Relaxed structures from a DFT study of the etch step (*O)Si(OH)3 + H2O(g) → *OH + Si(OH)4(g) (H2O breaking the last Si-O back bond; once the site has reacted with 2 H2O) on α-cristobalite SiO2(101) with 4.9 single silanols per nm²

They can include metastable forms, forms that only their symmetry keeps from distorting, and reference structures, such as a clean host or a free molecule. Many lattices were held, and may come from another functional. Learned potentials proposed many of the starting structures, and made any amorphous part.

A slab (22 H, 67 O and 32 Si atoms), relaxed in r2SCAN+rVV10 with the first 40 atoms held:
121
Lattice="12.8567 0 0 -2.0524 12.6918 0 0 0 25" pbc="T T F"
H 7.08 2.814 6
H 3.353 5.987 6
H -0.375 9.16 6
H 8.755 12.333 6
H 1.73 0.184 6.474
H 10.859 3.357 6.474
H 7.132 6.53 6.474
H 3.405 9.703 6.474
O 5.86 1.102 7.332
O 2.133 4.275 7.332
O 11.262 7.448 7.332
O 7.535 10.621 7.332
Si 6.589 2.542 7.355
Si 2.862 5.715 7.355
Si -0.866 8.888 7.355
Si 8.264 12.061 7.355
Si 2.254 0.295 7.843
O 9.267 0.518 7.774
Si 11.383 3.467 7.843
O 5.539 3.691 7.774
Si 7.656 6.64 7.843
O 1.812 6.864 7.774
Si 3.929 9.813 7.843
O 10.941 10.037 7.774
O 0 2.816 7.898
O 9.129 5.989 7.898
O 5.402 9.162 7.898
O 1.675 12.335 7.898
Si 5.232 0.017 8.345
O 2.383 1.84 8.29
Si 1.505 3.19 8.345
O 11.512 5.013 8.29
Si 10.634 6.363 8.345
O 7.785 8.186 8.29
Si 6.907 9.536 8.345
O 4.058 11.358 8.29
O 7.806 2.577 8.414
O 4.078 5.75 8.414
O 0.351 8.923 8.414
O 9.481 12.096 8.414
Si 5.373 4.894 8.838
Si 1.652 8.062 8.843
Si 9.11 1.721 8.851
O 10.409 2.68 8.866
O 6.683 5.839 8.87
O 2.95 9.025 8.866
Si 10.777 11.238 8.85
O -0.771 12.188 8.866
O 1.521 3.913 9.779
O 10.693 6.981 9.835
O 6.951 10.172 9.826
O 5.225 0.579 9.883
O 5.134 4.286 10.319
O 1.474 7.425 10.314
O 10.554 10.665 10.342
O 8.945 1.158 10.352
O 5.57 8.442 11.227
O 0.399 2.144 11.292
Si 0.962 3.657 11.26
O 9.318 5.301 11.302
Si 10.084 6.728 11.304
Si 6.318 9.877 11.282
Si 4.565 0.46 11.356
O 1.704 11.754 11.484
O 3.553 1.711 11.599
O 9.054 7.921 11.637
O -0.158 4.752 11.651
O 5.23 11.005 11.696
Si 9.564 1.346 11.839
Si 5.748 4.476 11.794
Si 2.023 7.635 11.82
O 11.079 0.806 11.886
O 7.202 3.791 11.905
Si -1.749 10.82 11.854
H 5.634 11.868 11.941
O 3.492 6.999 12.02
O -0.299 10.114 11.968
O 2.158 9.218 12.129
O 5.9 6.024 12.204
Si 12.593 1.095 12.339
O 9.586 2.89 12.327
O 2.198 3.869 12.28
Si 8.697 4.24 12.347
Si 5.027 7.385 12.331
O -1.534 12.371 12.264
O 11.242 6.755 12.431
O 7.497 9.896 12.386
Si 1.209 10.498 12.371
O 5.66 0.567 12.552
Si 3.372 2.867 12.728
O 8.657 0.406 12.79
Si -0.282 5.904 12.799
O 0.987 6.906 12.815
Si 8.816 9.055 12.771
O 10.078 10.066 12.845
O 4.771 3.715 12.862
H 4.563 10.867 13.407
H 8.259 0.762 13.614
O -0.204 1.732 13.832
O 8.698 4.938 13.815
O 5.145 7.996 13.826
O 1.288 10.83 13.979
Si 5.848 0.123 14.114
H 0.68 1.902 14.19
O 2.913 2.312 14.172
H 6.027 8.203 14.161
O 8.485 8.352 14.2
O 4.16 11.244 14.214
O -0.374 5.259 14.277
H 5.693 3.793 14.447
H 11.977 4.447 14.38
H 8.02 4.6 14.425
H 8.902 7.5 14.373
H 2.061 10.402 14.378
H 3.487 1.632 14.597
O 7.014 1.048 14.77
H 1.775 12.34 14.787
O 4.472 0.365 14.976
H 6.814 1.987 14.969
O 6.414 3.705 15.104
H 6.044 3.993 15.945

A slab (22 H, 67 O and 32 Si atoms), relaxed in r2SCAN+rVV10 with the first 40 atoms held:
121
Lattice="12.8567 0 0 -2.0524 12.6918 0 0 0 25" pbc="T T F"
H 7.08 2.814 6
H 3.353 5.987 6
H -0.375 9.16 6
H 8.755 12.333 6
H 1.73 0.184 6.474
H 10.859 3.357 6.474
H 7.132 6.53 6.474
H 3.405 9.703 6.474
O 5.86 1.102 7.332
O 2.133 4.275 7.332
O 11.262 7.448 7.332
O 7.535 10.621 7.332
Si 6.589 2.542 7.355
Si 2.862 5.715 7.355
Si -0.866 8.888 7.355
Si 8.264 12.061 7.355
Si 2.254 0.295 7.843
O 9.267 0.518 7.774
Si 11.383 3.467 7.843
O 5.539 3.691 7.774
Si 7.656 6.64 7.843
O 1.812 6.864 7.774
Si 3.929 9.813 7.843
O 10.941 10.037 7.774
O 0 2.816 7.898
O 9.129 5.989 7.898
O 5.402 9.162 7.898
O 1.675 12.335 7.898
Si 5.232 0.017 8.345
O 2.383 1.84 8.29
Si 1.505 3.19 8.345
O 11.512 5.013 8.29
Si 10.634 6.363 8.345
O 7.785 8.186 8.29
Si 6.907 9.536 8.345
O 4.058 11.358 8.29
O 7.806 2.577 8.414
O 4.078 5.75 8.414
O 0.351 8.923 8.414
O 9.481 12.096 8.414
Si 9.113 1.719 8.85
Si 5.376 4.895 8.85
Si 1.648 8.063 8.848
Si 10.773 11.239 8.84
O 10.407 2.685 8.865
O 6.684 5.844 8.868
O 2.951 9.021 8.869
O -0.769 12.182 8.869
O 1.556 3.91 9.782
O 10.656 6.999 9.829
O 6.974 10.152 9.829
O 5.223 0.553 9.891
O 8.976 1.129 10.343
O 1.435 7.463 10.333
O 10.491 10.659 10.315
O 5.175 4.328 10.352
O 0.355 2.112 11.194
Si 0.95 3.614 11.238
O 9.278 5.34 11.317
Si 10.045 6.768 11.302
O 5.52 8.485 11.268
Si 6.328 9.89 11.28
Si 4.586 0.444 11.377
O 3.552 1.682 11.585
O -0.175 4.713 11.604
O 5.26 11.065 11.62
O 1.761 11.717 11.557
O 9.029 7.96 11.668
Si 9.577 1.337 11.836
O -0.314 10.067 11.81
Si 11.103 10.808 11.798
O 11.088 0.789 11.949
Si 5.722 4.512 11.862
Si 1.968 7.609 11.851
H 5.681 11.919 11.885
O 7.19 3.864 12.026
O 3.452 7.003 11.998
O 9.605 2.9 12.249
O -1.499 12.354 12.199
Si 12.628 1.077 12.301
O 2.131 3.773 12.328
O 5.842 6.062 12.3
O 2.072 9.171 12.282
Si 8.722 4.242 12.362
O 11.238 6.781 12.392
Si 4.97 7.423 12.364
O 7.49 9.918 12.396
Si 1.138 10.483 12.374
O 5.679 0.581 12.564
Si 3.365 2.816 12.74
O 8.647 0.416 12.772
Si -0.349 5.85 12.752
O 0.962 6.802 12.828
Si 8.823 9.102 12.808
O 10.109 10.086 12.842
O 4.72 3.716 12.866
H 4.552 10.927 13.133
H 8.233 0.717 13.619
O -0.042 1.744 13.774
O 8.756 4.807 13.895
O 5.155 8.017 13.864
O 0.97 10.936 13.947
O 4.184 11.134 14.025
Si 5.88 0.023 14.1
H 0.871 1.775 14.108
H 4.752 8.862 14.104
O 2.932 2.191 14.166
O -0.705 5.151 14.174
H -0.371 4.259 14.327
H 9.61 5.079 14.257
O 8.664 8.471 14.287
H 7.782 8.168 14.526
H 0.62 10.259 14.536
H 3.519 1.513 14.581
H 5.852 3.684 14.682
O 7.062 0.89 14.786
H 1.825 12.17 14.77
H 7.343 3.982 14.937
O 4.503 0.212 14.965
H 6.89 1.853 15.007
O 6.601 3.431 15.241

A slab (18 H, 63 O and 31 Si atoms), relaxed in r2SCAN+rVV10 with the first 40 atoms held:
112
Lattice="12.8567 0 0 -2.0524 12.6918 0 0 0 25" pbc="T T F"
H 7.08 2.814 6
H 3.353 5.987 6
H -0.375 9.16 6
H 8.755 12.333 6
H 1.73 0.184 6.474
H 10.859 3.357 6.474
H 7.132 6.53 6.474
H 3.405 9.703 6.474
O 5.86 1.102 7.332
O 2.133 4.275 7.332
O 11.262 7.448 7.332
O 7.535 10.621 7.332
Si 6.589 2.542 7.355
Si 2.862 5.715 7.355
Si -0.866 8.888 7.355
Si 8.264 12.061 7.355
Si 2.254 0.295 7.843
O 9.267 0.518 7.774
Si 11.383 3.467 7.843
O 5.539 3.691 7.774
Si 7.656 6.64 7.843
O 1.812 6.864 7.774
Si 3.929 9.813 7.843
O 10.941 10.037 7.774
O 0 2.816 7.898
O 9.129 5.989 7.898
O 5.402 9.162 7.898
O 1.675 12.335 7.898
Si 5.232 0.017 8.345
O 2.383 1.84 8.29
Si 1.505 3.19 8.345
O 11.512 5.013 8.29
Si 10.634 6.363 8.345
O 7.785 8.186 8.29
Si 6.907 9.536 8.345
O 4.058 11.358 8.29
O 7.806 2.577 8.414
O 4.078 5.75 8.414
O 0.351 8.923 8.414
O 9.481 12.096 8.414
Si 9.111 1.723 8.85
O 10.408 2.68 8.863
Si 5.379 4.893 8.851
O 6.679 5.851 8.863
Si 1.649 8.065 8.855
O 2.952 9.026 8.867
Si 10.776 11.236 8.85
O -0.771 12.185 8.865
O 1.514 3.846 9.817
O 10.654 7.016 9.818
O 6.921 10.155 9.832
O 5.302 0.574 9.871
O 8.935 1.143 10.344
O 5.193 4.294 10.336
O 10.532 10.658 10.335
O 1.447 7.503 10.353
H 4.884 11.619 10.836
O 0.041 2.19 11.224
Si 0.816 3.613 11.249
O 9.114 5.407 11.209
Si 9.946 6.797 11.247
Si 4.522 0.512 11.299
O 5.461 8.516 11.302
Si 6.257 9.922 11.285
O 3.439 1.723 11.405
O 1.707 11.774 11.363
O -0.208 4.825 11.553
O 8.951 8.027 11.564
O 5.275 11.185 11.605
Si 9.396 1.428 11.879
Si 5.637 4.517 11.879
Si 1.899 7.716 11.896
Si 11.033 10.872 11.859
O -0.358 10.225 12.03
O 7.112 3.914 12.149
O 3.366 7.096 12.136
O 10.85 0.785 12.158
O 9.533 3.003 12.197
O 5.744 6.082 12.24
O -1.686 12.441 12.217
O 2.005 9.282 12.285
Si 12.409 1.136 12.367
O 1.957 3.658 12.397
Si 8.652 4.347 12.353
O 11.091 6.787 12.392
Si 4.913 7.456 12.413
O 7.397 9.975 12.424
Si 1.159 10.655 12.394
O 5.496 0.698 12.565
H 6.442 0.925 12.581
H 6.003 12.524 12.623
Si 3.279 2.756 12.658
Si -0.436 5.926 12.724
O 8.261 0.766 12.834
O 4.563 3.732 12.796
O 0.83 6.93 12.826
Si 8.727 9.108 12.754
O 9.99 10.116 12.841
O -0.172 1.802 13.828
O 8.893 5.034 13.813
O 5.078 8.061 13.903
O 1.283 11.327 13.871
O 2.938 1.951 14.033
H 0.749 1.751 14.13
O -0.78 5.183 14.132
H 3.486 1.185 14.242
H 9.799 4.972 14.153
H 8.713 7.433 14.248
H 5.974 8.213 14.23
O 8.418 8.348 14.156
H -0.372 4.325 14.298
H 1.249 10.748 14.636

A slab (18 H, 63 O and 31 Si atoms), relaxed in r2SCAN+rVV10 with the first 40 atoms held:
112
Lattice="12.8567 0 0 -2.0524 12.6918 0 0 0 25" pbc="T T F"
H 7.08 2.814 6
H 3.353 5.987 6
H -0.375 9.16 6
H 8.755 12.333 6
H 1.73 0.184 6.474
H 10.859 3.357 6.474
H 7.132 6.53 6.474
H 3.405 9.703 6.474
O 5.86 1.102 7.332
O 2.133 4.275 7.332
O 11.262 7.448 7.332
O 7.535 10.621 7.332
Si 6.589 2.542 7.355
Si 2.862 5.715 7.355
Si -0.866 8.888 7.355
Si 8.264 12.061 7.355
Si 2.254 0.295 7.843
O 9.267 0.518 7.774
Si 11.383 3.467 7.843
O 5.539 3.691 7.774
Si 7.656 6.64 7.843
O 1.812 6.864 7.774
Si 3.929 9.813 7.843
O 10.941 10.037 7.774
O 0 2.816 7.898
O 9.129 5.989 7.898
O 5.402 9.162 7.898
O 1.675 12.335 7.898
Si 5.232 0.017 8.345
O 2.383 1.84 8.29
Si 1.505 3.19 8.345
O 11.512 5.013 8.29
Si 10.634 6.363 8.345
O 7.785 8.186 8.29
Si 6.907 9.536 8.345
O 4.058 11.358 8.29
O 7.806 2.577 8.414
O 4.078 5.75 8.414
O 0.351 8.923 8.414
O 9.481 12.096 8.414
Si 9.109 1.722 8.841
Si 10.779 11.238 8.845
O 10.408 2.678 8.867
Si 5.378 4.893 8.853
O 6.682 5.844 8.865
Si 1.648 8.067 8.85
O 2.955 9.017 8.867
O -0.772 12.19 8.866
O 5.281 0.622 9.847
O 1.538 3.846 9.816
O 10.65 7.003 9.826
O 6.92 10.153 9.837
O 8.95 1.129 10.34
O 5.183 4.31 10.347
O 1.413 7.507 10.346
O 10.554 10.658 10.332
O 0.098 2.163 11.212
O 5.579 8.378 11.242
Si 4.573 0.438 11.286
Si 0.865 3.59 11.253
O 9.141 5.42 11.275
Si 9.988 6.801 11.282
Si 6.27 9.848 11.288
O 1.796 11.682 11.34
O 3.448 1.604 11.469
O -0.172 4.779 11.582
O 9.015 8.037 11.621
O 5.104 10.893 11.692
Si 9.49 1.426 11.828
Si 11.096 10.862 11.841
Si 5.664 4.446 11.888
Si 1.934 7.663 11.869
O 3.409 7.026 11.997
O -0.304 10.183 11.994
H 5.4 11.746 12.039
O 9.61 2.998 12.142
O 7.15 3.831 12.08
O 10.92 0.765 12.164
O -1.594 12.429 12.203
O 2.056 9.212 12.33
Si 12.489 1.113 12.36
O 2.015 3.612 12.393
Si 8.672 4.306 12.353
O 5.757 5.987 12.355
O 11.163 6.77 12.393
Si 4.946 7.379 12.352
O 7.445 9.951 12.401
Si 1.215 10.594 12.375
O 5.579 0.61 12.539
H 6.504 0.889 12.47
Si 3.308 2.677 12.68
Si -0.385 5.891 12.743
O 8.342 0.693 12.756
O 4.622 3.614 12.802
O 0.906 6.864 12.833
Si 8.794 9.144 12.79
O 10.056 10.155 12.85
H 8.537 0.6 13.693
O -0.112 1.772 13.828
O 5.134 8.011 13.842
O 1.309 11.292 13.849
O 8.802 4.857 13.87
H 4.786 8.897 13.979
H 0.813 1.752 14.124
O 2.942 1.91 14.076
H 3.401 1.077 14.24
H 9.685 5.092 14.184
O -0.722 5.165 14.159
H -0.363 4.282 14.304
O 8.674 8.48 14.259
H 7.882 7.966 14.444
H 1.007 10.771 14.598
